Relaxed point defects in Zn3Si2P2Se4 (I-42d)

Each is one defect in a periodic cell, named by the atoms that it adds and removes. Nearby atoms may have rearranged, and its site needn't be the most stable one. Unless it was free, the lattice is the bulk crystal's, which may come from another functional.

One Se vacancy (P16Se31Si16Zn24, charge +2), relaxed in r2SCAN:
87
Lattice="0 10.8175 0 10.8175 5.4088 0 2.7044 -2.7044 -16.1724" pbc="T T T"
Se 9.474 4.225 -14.885
Se 4.09 4.279 -14.851
Se 6.786 6.504 -14.895
Se 9.486 9.695 -14.87
Se 6.656 1.069 -14.839
Se 12.192 6.518 -14.844
Se 12.157 11.994 -14.824
Zn 5.437 2.733 -13.478
Zn 10.78 2.726 -13.478
Si 2.721 5.415 -13.412
Si 8.148 5.379 -13.416
Zn 10.786 8.18 -13.438
Si 8.115 10.827 -13.417
Zn 5.724 7.847 -13.241
Si 2.446 0.328 -13.073
P 12.259 4.037 -12.15
P 4.037 1.427 -12.06
P 6.828 4.065 -12.132
P 3.999 6.788 -12.143
P 9.424 6.77 -12.15
P 6.832 9.504 -12.101
P 12.235 9.493 -12.128
P 9.413 12.179 -12.143
Si 8.119 2.708 -10.859
Si 2.696 2.784 -10.786
Zn 5.427 5.427 -10.804
Zn 10.805 5.452 -10.783
Si 2.743 8.128 -10.806
Si 8.142 8.123 -10.835
Zn 10.818 10.843 -10.807
Zn 5.418 10.828 -10.747
Se 6.757 1.583 -9.399
Se 4.1 3.897 -9.381
Se 9.511 3.853 -9.432
Se 6.764 6.975 -9.412
Se 12.162 6.981 -9.394
Se 4.103 9.267 -9.385
Se 9.516 9.267 -9.411
Se 12.157 12.399 -9.413
Zn 8.128 5.406 -8.058
Zn 8.125 10.819 -8.061
Zn 2.711 0.007 -8.029
Zn 2.7 5.437 -8.039
Se 4.282 1.387 -6.766
Se 1.141 4.029 -6.775
Se 6.552 4.033 -6.766
Se 4.276 6.801 -6.763
Se 9.688 6.789 -6.766
Se 1.139 9.435 -6.763
Se 6.551 9.443 -6.777
Se 9.683 12.203 -6.768
Zn 2.704 2.704 -5.375
Zn 2.707 8.115 -5.363
Zn 8.114 8.117 -5.385
Zn 8.108 13.516 -5.367
Si 5.398 5.406 -5.327
Si 10.813 5.404 -5.324
Si 5.42 10.819 -5.329
Si 10.815 10.81 -5.335
P 1.349 1.291 -4.056
P 4.053 4.1 -4.05
P 1.358 6.682 -4.062
P 6.747 6.715 -4.073
P 4.069 9.522 -4.057
P 9.467 9.515 -4.059
P 9.459 4.112 -4.047
P 6.757 12.112 -4.044
Si 2.7 5.389 -2.777
Si 8.068 5.406 -2.811
Zn 10.819 8.109 -2.751
Si 2.718 10.823 -2.805
Si 8.113 10.808 -2.792
Zn 10.808 13.477 -2.767
Zn 5.389 2.685 -2.727
Zn 5.405 8.106 -2.735
Se 1.641 9.363 -1.355
Se 1.543 4.014 -1.319
Se 6.964 4.025 -1.34
Se 3.847 6.76 -1.335
Se 9.227 6.783 -1.343
Se 6.988 9.428 -1.335
Se 3.815 12.183 -1.31
Se 9.24 12.193 -1.331
Zn 10.556 15.838 -0.475
Zn 0.028 5.463 -0.055
Zn 5.352 5.343 -0.022
Zn 5.432 10.828 -0.049

One Se vacancy (P16Se31Si16Zn24, charge -2), loosely relaxed in r2SCAN:
87
Lattice="0 10.8175 0 10.8175 5.4088 0 2.7044 -2.7044 -16.1724" pbc="T T T"
Zn 2.719 2.657 -16.087
Zn 8.115 2.652 -16.138
Zn 8.089 8.042 -16.081
Zn 3.359 8.102 -15.784
Se 6.658 1.107 -14.852
Se 9.534 4.206 -14.868
Se 12.199 11.993 -14.884
Se 4.072 4.28 -14.826
Se 12.34 6.393 -14.777
Se 6.733 6.52 -14.794
Se 9.495 9.661 -14.83
Zn 4.513 8.842 -13.803
Si 8.136 5.39 -13.474
Zn 10.917 8.031 -13.477
Zn 5.385 2.716 -13.407
Zn 10.894 2.709 -13.448
Si 2.679 5.459 -13.401
Si 8.064 10.796 -13.415
Si 2.958 -0.112 -13.224
P 6.644 9.444 -12.31
P 9.41 6.758 -12.175
P 3.971 6.933 -12.243
P 9.381 12.191 -12.174
P 6.826 4.083 -12.149
P 12.194 4.116 -12.057
P 12.221 9.488 -12.135
P 4.007 1.448 -11.994
Si 8.007 8.128 -11.019
Si 8.1 2.72 -10.875
Zn 5.372 5.527 -10.949
Si 2.65 8.118 -10.853
Zn 10.782 10.839 -10.859
Zn 5.432 0.004 -10.819
Si 2.711 2.797 -10.806
Zn 10.783 5.465 -10.781
Se 6.722 6.986 -9.481
Se 9.406 9.246 -9.543
Se 6.753 1.572 -9.403
Se 9.464 3.855 -9.404
Se 4.09 3.991 -9.42
Se 12.153 7.028 -9.371
Se 4.065 9.241 -9.408
Se 12.096 12.372 -9.399
Zn 2.704 -0.002 -8.125
Zn 8.082 5.43 -8.129
Zn 2.684 5.457 -8.069
Zn 8.13 10.806 -8.131
Se 4.28 1.356 -6.772
Se 1.144 4.022 -6.773
Se 6.555 4.044 -6.754
Se 9.665 6.768 -6.767
Se 1.151 9.438 -6.762
Se 6.583 9.431 -6.78
Se 9.678 12.159 -6.753
Se 4.285 6.784 -6.734
Zn 2.705 2.684 -5.376
Zn 2.702 8.1 -5.354
Zn 8.109 8.088 -5.354
Zn 8.112 13.509 -5.366
Si 5.42 5.401 -5.288
Si 10.818 5.395 -5.319
Si 5.435 10.797 -5.337
Si 10.817 10.779 -5.308
P 1.361 1.279 -4.055
P 9.463 4.096 -4.056
P 4.09 9.503 -4.068
P 4.061 4.082 -4.046
P 1.355 6.665 -4.05
P 6.78 6.683 -4.011
P 9.472 9.48 -4.03
P 6.777 12.083 -4.044
Si 2.71 5.372 -2.758
Si 2.726 10.781 -2.796
Zn 5.408 2.662 -2.717
Si 8.166 5.404 -2.72
Zn 10.798 8.047 -2.691
Zn 5.426 8.105 -2.704
Si 8.127 10.786 -2.749
Zn 10.805 13.494 -2.748
Se 1.623 9.352 -1.445
Se 1.557 4.004 -1.323
Se 6.973 3.999 -1.333
Se 9.394 6.644 -1.273
Se 3.87 6.738 -1.323
Se 6.995 9.417 -1.301
Se 3.86 12.139 -1.329
Se 9.283 12.15 -1.312

One Se vacancy (P16Se31Si16Zn24, charge +1, atomic moments summing to 0.4 μB), loosely relaxed in r2SCAN:
87
Lattice="0 10.8175 0 10.8175 5.4088 0 2.7044 -2.7044 -16.1724" pbc="T T T"
Zn 8.063 2.649 -16.159
Se 9.481 4.231 -14.867
Se 4.095 4.273 -14.862
Se 6.78 6.517 -14.874
Se 12.192 6.525 -14.857
Se 9.491 9.679 -14.852
Se 6.657 1.077 -14.837
Se 12.156 11.987 -14.813
Zn 10.844 8.113 -13.46
Zn 5.421 2.72 -13.44
Zn 10.822 2.747 -13.429
Si 2.728 5.394 -13.414
Si 8.155 5.39 -13.401
Si 8.119 10.831 -13.418
Si 2.723 0.095 -13.312
Zn 5.678 7.886 -13.251
P 4.025 1.418 -12.07
P 6.827 4.076 -12.13
P 12.24 4.091 -12.122
P 3.982 6.79 -12.146
P 9.433 6.771 -12.135
P 6.831 9.51 -12.103
P 12.228 9.485 -12.132
P 9.408 12.187 -12.139
Si 8.116 2.719 -10.851
Zn 5.404 0.032 -10.768
Si 2.71 2.757 -10.822
Zn 5.411 5.43 -10.809
Zn 10.826 5.435 -10.78
Si 8.138 8.124 -10.845
Si 2.707 8.154 -10.844
Zn 10.821 10.843 -10.814
Se 6.753 1.585 -9.395
Se 4.08 3.905 -9.389
Se 9.494 3.856 -9.411
Se 6.752 6.985 -9.418
Se 12.161 6.996 -9.395
Se 4.095 9.26 -9.398
Se 9.51 9.268 -9.415
Se 12.15 12.407 -9.422
Zn 2.705 0.004 -8.072
Zn 2.688 5.444 -8.061
Zn 8.11 5.409 -8.077
Zn 8.12 10.823 -8.081
Se 4.27 1.38 -6.766
Se 1.138 4.034 -6.767
Se 6.549 4.035 -6.759
Se 4.27 6.8 -6.762
Se 9.676 6.787 -6.766
Se 1.139 9.442 -6.758
Se 6.554 9.448 -6.769
Se 9.678 12.198 -6.763
Zn 2.702 2.705 -5.374
Zn 2.705 8.118 -5.365
Zn 8.113 8.118 -5.378
Zn 8.107 13.516 -5.365
Si 5.395 5.409 -5.327
Si 10.807 5.407 -5.324
Si 5.413 10.822 -5.327
Si 10.814 10.814 -5.327
P 1.344 1.294 -4.053
P 4.051 4.106 -4.05
P 1.357 6.69 -4.055
P 6.743 6.716 -4.067
P 4.062 9.526 -4.054
P 9.464 9.519 -4.051
P 9.458 4.111 -4.043
P 6.752 12.116 -4.041
Si 2.699 5.39 -2.772
Si 8.074 5.411 -2.804
Si 2.714 10.83 -2.797
Si 8.11 10.815 -2.783
Zn 10.804 13.478 -2.755
Zn 5.384 2.69 -2.722
Zn 5.402 8.112 -2.73
Zn 10.818 8.115 -2.741
Se 1.548 4.018 -1.321
Se 6.958 4.034 -1.341
Se 3.851 6.759 -1.334
Se 9.223 6.792 -1.335
Se 1.63 9.379 -1.347
Se 6.98 9.434 -1.334
Se 3.813 12.187 -1.303
Se 9.248 12.187 -1.328
Zn 10.56 15.864 -0.425
Zn 0.004 5.415 -0.01
Zn 5.429 10.83 -0.027

One Se vacancy (P16Se31Si16Zn24, charge -1, atomic moments summing to 0.5 μB), relaxed in r2SCAN:
87
Lattice="0 10.8175 0 10.8175 5.4088 0 2.7044 -2.7044 -16.1724" pbc="T T T"
Zn 2.718 2.657 -16.127
Zn 8.106 2.671 -16.144
Zn 8.107 8.063 -16.109
Zn 3.048 8.137 -15.92
Se 6.67 1.098 -14.868
Se 9.501 4.233 -14.859
Se 12.175 12.003 -14.877
Se 4.059 4.272 -14.832
Se 12.321 6.391 -14.817
Se 6.703 6.569 -14.818
Se 9.501 9.663 -14.828
Zn 4.575 8.733 -13.751
Si 8.094 5.417 -13.472
Zn 10.895 8.024 -13.49
Zn 5.39 2.698 -13.437
Zn 10.837 2.714 -13.436
Si 2.675 5.436 -13.404
Si 8.06 10.792 -13.417
Si 2.924 -0.143 -13.316
P 6.649 9.439 -12.293
P 6.815 4.07 -12.166
P 9.396 6.756 -12.181
P 3.971 6.886 -12.234
P 9.376 12.168 -12.161
P 4.015 1.389 -12.059
P 12.209 4.089 -12.091
P 12.22 9.457 -12.149
Si 8.006 8.114 -10.998
Si 8.096 2.714 -10.879
Zn 5.395 5.5 -10.935
Si 2.649 8.102 -10.852
Zn 10.787 10.806 -10.853
Si 2.707 2.737 -10.841
Zn 10.796 5.456 -10.811
Zn 5.434 10.82 -10.81
Se 4.091 3.942 -9.463
Se 6.72 6.973 -9.466
Se 9.399 9.238 -9.528
Se 6.745 1.575 -9.404
Se 9.477 3.85 -9.429
Se 12.144 7.009 -9.388
Se 4.06 9.236 -9.418
Se 12.115 12.343 -9.404
Zn 2.705 -0.001 -8.115
Zn 2.713 5.42 -8.069
Zn 8.098 5.416 -8.123
Zn 8.121 10.81 -8.119
Se 4.278 1.364 -6.766
Se 1.15 4.029 -6.756
Se 9.674 6.767 -6.762
Se 1.156 9.44 -6.756
Se 6.579 9.44 -6.757
Se 9.679 12.168 -6.752
Se 6.568 4.039 -6.746
Se 4.295 6.779 -6.732
Zn 2.721 2.7 -5.363
Zn 2.72 8.112 -5.352
Zn 8.13 13.521 -5.353
Si 5.442 5.405 -5.283
Si 10.83 5.401 -5.311
Zn 8.125 8.1 -5.348
Si 5.43 10.814 -5.319
Si 10.825 10.8 -5.302
P 1.374 1.286 -4.046
P 4.082 4.096 -4.033
P 9.489 4.101 -4.029
P 1.37 6.686 -4.039
P 6.801 6.695 -3.997
P 4.091 9.513 -4.042
P 9.485 9.496 -4.024
P 6.785 12.1 -4.034
Si 2.723 5.387 -2.759
Si 2.734 10.805 -2.771
Zn 5.43 2.686 -2.704
Si 8.177 5.402 -2.709
Zn 5.434 8.11 -2.695
Zn 10.825 8.07 -2.698
Si 8.134 10.799 -2.749
Zn 10.84 13.508 -2.711
Se 1.624 9.406 -1.358
Se 1.573 4.012 -1.325
Se 6.99 4.018 -1.307
Se 3.863 6.76 -1.319
Se 7.007 9.427 -1.299
Se 3.864 12.171 -1.312
Se 9.285 12.166 -1.305
Se 9.383 6.706 -1.244

One P vacancy (P15Se32Si16Zn24, charge +3), relaxed in r2SCAN:
87
Lattice="0 10.8175 0 10.8175 5.4088 0 2.7044 -2.7044 -16.1724" pbc="T T T"
Se 4.119 -1.102 -14.863
Se 6.747 1.218 -14.948
Se 4.075 4.294 -14.868
Se 12.163 6.544 -14.869
Se 12.174 11.976 -14.86
Se 9.49 4.276 -14.848
Se 6.813 6.61 -14.837
Se 9.45 9.604 -14.815
Zn 5.04 7.815 -13.77
Si 8.426 11.24 -13.766
Zn 10.875 2.739 -13.5
Zn 5.401 2.76 -13.492
Si 2.699 -0.002 -13.413
Si 2.696 5.394 -13.411
Si 8.102 5.37 -13.401
Zn 10.906 8.089 -13.436
P 3.987 1.401 -12.187
P 9.455 6.714 -12.16
P 6.795 4.055 -12.134
P 12.245 4.054 -12.129
P 3.99 6.706 -12.074
P 12.225 9.468 -12.131
P 9.447 12.211 -12.1
Si 2.698 2.721 -10.853
Si 8.096 2.741 -10.859
Si 2.701 8.107 -10.851
Zn 5.415 5.356 -10.77
Zn 10.879 5.371 -10.758
Zn 10.896 10.836 -10.826
Zn 5.035 0.284 -10.493
Si 8.426 7.685 -10.498
Se 6.804 1.501 -9.425
Se 4.079 3.823 -9.4
Se 9.487 3.832 -9.413
Se 12.181 6.952 -9.402
Se 4.121 9.199 -9.396
Se 9.452 9.317 -9.446
Se 12.157 12.384 -9.399
Se 6.746 6.901 -9.315
Zn 2.717 -0.026 -7.992
Zn 2.702 5.389 -8.038
Zn 8.156 5.289 -7.908
Zn 8.078 10.806 -7.909
Se 4.279 1.38 -6.762
Se 4.265 6.775 -6.766
Se 9.682 6.782 -6.761
Se 11.942 9.431 -6.765
Se 9.688 12.199 -6.768
Se 11.945 14.832 -6.764
Se 6.508 3.981 -6.739
Se 6.51 9.409 -6.745
Zn 2.7 2.706 -5.366
Zn 2.699 8.104 -5.361
Zn 8.108 8.102 -5.355
Si 5.396 5.403 -5.307
Si 10.822 5.404 -5.312
Si 5.394 10.817 -5.301
Si 10.814 10.811 -5.312
Zn 8.11 13.505 -5.349
P 1.346 1.302 -4.054
P 9.466 4.107 -4.053
P 9.461 9.516 -4.051
P 4.047 4.111 -4.043
P 1.34 6.706 -4.049
P 6.756 6.696 -4.049
P 4.047 9.517 -4.047
P 6.755 12.106 -4.04
Si 2.692 5.413 -2.787
Si 8.121 5.408 -2.788
Si 2.69 10.82 -2.793
Si 8.117 10.817 -2.781
Zn 5.402 2.705 -2.738
Zn 5.404 8.112 -2.745
Zn 10.813 8.113 -2.733
Zn 10.808 13.519 -2.73
Se 1.561 4.04 -1.332
Se 6.975 4.034 -1.339
Se 3.798 6.834 -1.348
Se 9.234 6.802 -1.332
Se 1.565 9.444 -1.335
Se 6.986 9.427 -1.333
Se 3.803 12.222 -1.342
Se 9.233 12.205 -1.324
Zn 5.45 5.527 -0.179
Zn 5.38 10.825 -0.188
Zn 10.82 5.434 -0.094
Zn 10.821 10.839 -0.056

One P vacancy (P15Se32Si16Zn24, charge -3), loosely relaxed in r2SCAN:
87
Lattice="0 10.8175 0 10.8175 5.4088 0 2.7044 -2.7044 -16.1724" pbc="T T T"
Zn 2.718 2.717 -16.098
Zn 8.081 2.694 -16.082
Zn 2.747 8.142 -16.069
Zn 8.143 8.143 -16.039
Se 9.45 4.33 -14.879
Se 12.139 6.553 -14.857
Se 4.114 -1.158 -14.774
Se 6.78 1.139 -14.845
Se 4.097 4.304 -14.837
Se 9.474 9.719 -14.797
Se 12.154 11.969 -14.843
Se 6.699 6.808 -14.555
Zn 5.446 2.663 -13.493
Zn 10.796 2.745 -13.456
Zn 10.758 8.1 -13.454
Si 2.721 0.014 -13.409
Si 2.714 5.434 -13.365
Si 8.128 5.449 -13.352
Si 7.948 10.606 -13.095
Zn 5.698 8.501 -12.786
P 9.428 12.184 -12.184
P 4.004 1.356 -12.145
P 12.244 4.049 -12.133
P 6.814 4.053 -12.14
P 9.447 6.713 -12.082
P 4.027 6.776 -12.122
P 12.205 9.472 -12.137
Zn 5.576 10.48 -11.364
Si 7.939 8.268 -11.194
Si 2.703 2.696 -10.896
Si 8.123 2.655 -10.921
Si 2.718 8.085 -10.856
Zn 5.444 5.437 -10.78
Zn 10.818 5.354 -10.798
Zn 10.758 10.821 -10.811
Se 6.688 1.346 -9.68
Se 9.435 9.211 -9.5
Se 4.096 9.257 -9.463
Se 4.091 3.812 -9.425
Se 9.456 3.769 -9.397
Se 6.784 6.955 -9.421
Se 12.152 6.97 -9.418
Se 12.134 12.37 -9.407
Zn 2.739 -0.022 -8.185
Zn 2.714 5.397 -8.158
Zn 8.094 5.408 -8.184
Zn 8.126 10.791 -8.234
Se 4.264 1.367 -6.775
Se 1.143 4.04 -6.763
Se 6.563 4.023 -6.754
Se 4.262 6.763 -6.765
Se 9.668 6.76 -6.771
Se 1.157 9.456 -6.767
Se 6.562 9.46 -6.773
Se 9.639 12.171 -6.774
Zn 2.706 2.699 -5.376
Zn 2.702 8.106 -5.381
Zn 8.111 8.108 -5.393
Zn 8.109 13.514 -5.362
Si 5.408 5.394 -5.327
Si 10.82 5.408 -5.326
Si 5.41 10.819 -5.333
Si 10.796 10.814 -5.331
P 1.338 6.703 -4.057
P 6.762 6.699 -4.06
P 4.057 9.519 -4.06
P 1.358 1.291 -4.045
P 4.05 4.11 -4.043
P 9.469 4.109 -4.05
P 9.455 9.511 -4.045
P 6.751 12.113 -4.037
Si 2.698 5.419 -2.77
Si 8.117 5.41 -2.771
Si 2.718 10.819 -2.764
Si 8.101 10.814 -2.762
Zn 5.4 2.707 -2.703
Zn 5.405 8.107 -2.738
Zn 10.819 8.109 -2.721
Zn 10.818 13.525 -2.717
Se 1.552 4.047 -1.334
Se 6.962 4.059 -1.331
Se 3.851 6.79 -1.343
Se 9.274 6.766 -1.327
Se 1.561 9.456 -1.33
Se 6.936 9.451 -1.329
Se 3.858 12.178 -1.315
Se 9.259 12.18 -1.327

One P vacancy (P15Se32Si16Zn24, charge +1), relaxed in r2SCAN:
87
Lattice="0 10.8175 0 10.8175 5.4088 0 2.7044 -2.7044 -16.1724" pbc="T T T"
Zn 8.095 2.621 -16.13
Se 4.097 -1.132 -14.851
Se 12.171 6.529 -14.886
Se 12.168 11.951 -14.853
Se 9.463 4.241 -14.845
Se 4.096 4.259 -14.845
Se 6.801 6.603 -14.846
Se 9.505 9.671 -14.786
Se 6.77 1.023 -14.729
Zn 5.104 7.848 -13.71
Zn 5.453 2.683 -13.478
Zn 10.808 2.672 -13.476
Zn 10.854 8.07 -13.487
Si 2.678 -0.014 -13.408
Si 2.695 5.372 -13.405
Si 8.127 5.404 -13.385
Si 8.13 10.65 -13.218
P 3.965 1.39 -12.173
P 9.433 6.77 -12.156
P 12.202 4.048 -12.137
P 6.814 4.053 -12.133
P 3.972 6.713 -12.083
P 12.199 9.466 -12.136
P 9.425 12.148 -12.104
Si 8.143 8.261 -11.031
Si 2.689 2.742 -10.859
Si 8.127 2.705 -10.878
Si 2.678 8.118 -10.859
Zn 5.458 5.418 -10.781
Zn 10.821 5.427 -10.79
Zn 10.857 10.855 -10.781
Zn 5.093 0.25 -10.548
Se 6.769 7.086 -9.535
Se 9.504 9.262 -9.472
Se 6.791 1.507 -9.426
Se 4.094 3.847 -9.415
Se 9.467 3.867 -9.422
Se 12.162 6.979 -9.411
Se 4.092 9.228 -9.408
Se 12.17 12.398 -9.379
Zn 2.726 5.404 -8.054
Zn 8.096 5.477 -8.13
Zn 2.698 0.007 -8.04
Zn 8.16 10.77 -8.048
Se 4.285 1.379 -6.763
Se 1.142 4.035 -6.767
Se 6.564 4.068 -6.791
Se 4.281 6.798 -6.768
Se 9.676 6.799 -6.773
Se 1.136 9.442 -6.761
Se 6.554 9.435 -6.763
Se 9.689 12.194 -6.767
Zn 2.709 2.709 -5.368
Zn 8.116 2.716 -5.385
Zn 2.707 8.115 -5.364
Zn 8.115 8.108 -5.359
Si 5.415 5.416 -5.325
Si 10.81 5.417 -5.321
Si 5.42 10.815 -5.313
Si 10.825 10.819 -5.314
P 1.357 1.298 -4.054
P 4.068 4.112 -4.055
P 6.772 12.119 -4.056
P 9.465 4.111 -4.05
P 1.362 6.703 -4.041
P 6.761 6.704 -4.039
P 4.066 9.515 -4.044
P 9.474 9.518 -4.048
Si 2.72 5.405 -2.771
Si 8.108 5.4 -2.771
Si 2.714 10.819 -2.782
Si 8.124 10.822 -2.781
Zn 5.413 2.7 -2.733
Zn 5.407 8.104 -2.712
Zn 10.824 8.109 -2.728
Zn 10.816 13.518 -2.731
Se 1.581 4.023 -1.331
Se 6.976 4.014 -1.324
Se 3.864 6.751 -1.3
Se 9.252 6.782 -1.328
Se 1.579 9.433 -1.338
Se 6.983 9.447 -1.334
Se 3.845 12.198 -1.328
Se 9.253 12.194 -1.322
Zn 0.022 5.415 -0.036
Zn 10.818 5.397 -0.049
Zn 5.464 10.876 -0.039

One P vacancy (P15Se32Si16Zn24, charge -1), relaxed in r2SCAN:
87
Lattice="0 10.8175 0 10.8175 5.4088 0 2.7044 -2.7044 -16.1724" pbc="T T T"
Zn 13.507 8.102 -16.133
Zn 8.095 8.163 -16.078
Zn 2.807 8.14 -16.049
Se 6.679 1.282 -14.944
Se 4.062 4.319 -14.895
Se 9.493 4.285 -14.902
Se 12.144 6.539 -14.822
Se 12.146 11.967 -14.849
Se 6.714 6.624 -14.723
Se 4.219 -1.229 -14.608
Se 9.224 9.729 -14.561
Zn 10.803 2.734 -13.48
Zn 5.378 2.777 -13.507
Si 2.737 0.001 -13.383
Si 2.717 5.427 -13.406
Si 8.132 5.372 -13.418
Zn 10.734 8.105 -13.381
Si 7.737 11.006 -13.195
Zn 5.892 8.079 -12.854
P 4.026 1.385 -12.172
P 9.37 12.248 -12.169
P 12.229 4.048 -12.137
P 6.813 4.057 -12.131
P 4.033 6.731 -12.099
P 9.384 6.663 -12.091
P 12.229 9.47 -12.137
Zn 5.865 10.846 -11.394
Si 7.754 7.909 -11.065
Si 2.71 2.688 -10.867
Si 2.741 8.108 -10.885
Zn 10.734 10.819 -10.882
Si 8.125 2.733 -10.845
Zn 5.371 5.334 -10.752
Zn 10.823 5.361 -10.783
Se 9.235 9.195 -9.694
Se 4.23 9.338 -9.666
Se 6.708 1.488 -9.534
Se 4.057 3.788 -9.371
Se 9.497 3.815 -9.366
Se 12.15 6.959 -9.419
Se 12.155 12.385 -9.44
Se 6.686 6.821 -9.318
Zn 2.818 -0.03 -8.216
Zn 8.094 10.765 -8.186
Zn 2.689 5.411 -8.116
Zn 8.14 5.371 -8.056
Se 4.285 1.364 -6.778
Se 9.689 6.785 -6.761
Se 6.552 9.43 -6.772
Se 11.939 9.445 -6.778
Se 1.199 9.459 -6.802
Se 9.648 12.152 -6.801
Se 6.559 4.015 -6.725
Se 4.254 6.772 -6.748
Zn 2.711 2.708 -5.399
Zn 2.703 8.117 -5.361
Zn 8.115 8.114 -5.368
Zn 8.133 13.495 -5.36
Si 5.415 5.408 -5.305
Si 10.856 5.408 -5.343
Si 5.419 10.81 -5.332
Si 10.796 10.813 -5.329
P 1.373 1.302 -4.059
P 4.05 4.112 -4.05
P 9.498 4.105 -4.064
P 1.332 6.707 -4.054
P 6.783 6.703 -4.032
P 4.072 9.521 -4.047
P 9.456 9.519 -4.036
P 6.763 12.104 -4.042
Si 2.691 5.414 -2.78
Si 8.155 5.403 -2.766
Si 2.724 10.828 -2.773
Si 8.107 10.821 -2.75
Zn 5.408 2.704 -2.73
Zn 5.433 8.129 -2.719
Zn 10.824 8.107 -2.734
Zn 10.822 13.526 -2.702
Se 3.843 6.802 -1.36
Se 1.544 4.044 -1.336
Se 6.985 4.031 -1.342
Se 9.309 6.765 -1.307
Se 1.579 9.464 -1.327
Se 6.95 9.48 -1.285
Se 3.851 12.204 -1.322
Se 9.245 12.194 -1.304
Zn 5.425 5.436 -0.035

One P vacancy (P15Se32Si16Zn24, charge +2, atomic moments summing to 0.4 μB), relaxed in r2SCAN:
87
Lattice="0 10.8175 0 10.8175 5.4088 0 2.7044 -2.7044 -16.1724" pbc="T T T"
Se 4.118 -1.114 -14.853
Se 6.757 1.179 -14.906
Se 4.083 4.281 -14.853
Se 9.487 4.273 -14.85
Se 12.166 6.542 -14.868
Se 12.169 11.974 -14.856
Se 6.805 6.606 -14.834
Se 9.498 9.653 -14.837
Zn 5.086 7.842 -13.721
Zn 5.437 2.731 -13.494
Zn 10.853 2.727 -13.495
Zn 10.857 8.084 -13.454
Si 8.232 10.983 -13.533
Si 2.697 -0.002 -13.41
Si 2.693 5.39 -13.408
Si 8.119 5.387 -13.391
P 3.989 1.4 -12.187
P 6.806 4.057 -12.13
P 12.239 4.054 -12.131
P 3.988 6.705 -12.073
P 9.457 6.717 -12.14
P 12.212 9.465 -12.137
P 9.447 12.203 -12.12
Si 2.691 2.723 -10.859
Si 8.115 2.722 -10.872
Si 2.696 8.108 -10.853
Zn 5.425 5.366 -10.764
Zn 10.864 5.381 -10.761
Zn 10.853 10.836 -10.817
Si 8.249 7.926 -10.717
Zn 5.086 0.254 -10.543
Se 6.802 1.5 -9.43
Se 4.075 3.825 -9.402
Se 9.482 3.841 -9.414
Se 6.744 6.934 -9.368
Se 12.168 6.964 -9.404
Se 4.117 9.213 -9.407
Se 9.5 9.275 -9.424
Se 12.16 12.383 -9.4
Zn 2.714 -0.012 -8.023
Zn 8.129 5.349 -7.992
Zn 2.713 5.403 -8.049
Zn 8.125 10.786 -7.98
Se 4.278 1.382 -6.766
Se 1.132 4.03 -6.77
Se 6.524 4.007 -6.755
Se 4.271 6.786 -6.761
Se 9.677 6.781 -6.765
Se 1.135 9.434 -6.765
Se 6.532 9.425 -6.754
Se 9.685 12.199 -6.761
Zn 2.703 2.708 -5.368
Zn 2.701 8.109 -5.362
Zn 8.11 8.102 -5.36
Zn 8.108 13.515 -5.358
Si 5.403 5.407 -5.313
Si 10.82 5.408 -5.314
Si 5.404 10.82 -5.311
Si 10.818 10.815 -5.314
P 1.352 1.301 -4.053
P 9.464 4.109 -4.053
P 9.464 9.517 -4.053
P 4.052 4.113 -4.046
P 1.344 6.708 -4.046
P 6.759 6.698 -4.046
P 4.056 9.518 -4.05
P 6.76 12.108 -4.042
Si 2.698 5.412 -2.783
Si 8.119 5.407 -2.78
Si 2.703 10.82 -2.789
Si 8.12 10.816 -2.778
Zn 5.404 2.704 -2.734
Zn 5.404 8.108 -2.736
Zn 10.816 8.114 -2.733
Zn 10.81 13.523 -2.728
Se 1.566 4.034 -1.335
Se 6.975 4.03 -1.336
Se 3.821 6.807 -1.336
Se 9.246 6.793 -1.328
Se 1.574 9.44 -1.338
Se 6.978 9.435 -1.336
Se 3.824 12.209 -1.335
Se 9.243 12.197 -1.32
Zn 0.011 0.01 -0.07
Zn 5.433 5.466 -0.098
Zn 5.419 10.849 -0.106
Zn 0.013 5.421 -0.037
